Relaxed crystal structures

CdIn10S16 (P-4m2), no spin, relaxed in r2SCAN:
{"group": "P-4m2", "cell": {"a": 7.665, "c": 10.838}, "sites": [["Cd", "1a", 0, 0, 0], ["In", "2g", 0, 0.5, 0.2539], ["In", "4j", 0.2716, 0, 0.3753], ["In", "4k", 0.247, 0.5, 0.8618], ["S", "4j", 0.2281, 0, 0.6186], ["S", "4j", 0.2671, 0, 0.1333], ["S", "4k", 0.2435, 0.5, 0.6279], ["S", "4k", 0.2642, 0.5, 0.1136]]}

Sc6InS3 (P21/m), relaxed in r2SCAN:
{"group": "P2_1/m", "cell": {"a": 10.609, "b": 3.551, "c": 11.287, "beta": 103.66}, "sites": [["Sc", "2e", 0.0284, 0.25, 0.1386], ["Sc", "2e", 0.1997, 0.25, 0.7455], ["Sc", "2e", 0.3153, 0.25, 0.2751], ["Sc", "2e", 0.4169, 0.25, 0.594], ["Sc", "2e", 0.6845, 0.25, 0.9668], ["Sc", "2e", 0.8733, 0.25, 0.5413], ["In", "2e", 0.551, 0.25, 0.1765], ["S", "2e", 0.1378, 0.25, 0.9531], ["S", "2e", 0.6458, 0.25, 0.5657], ["S", "2e", 0.9673, 0.25, 0.3497]]}
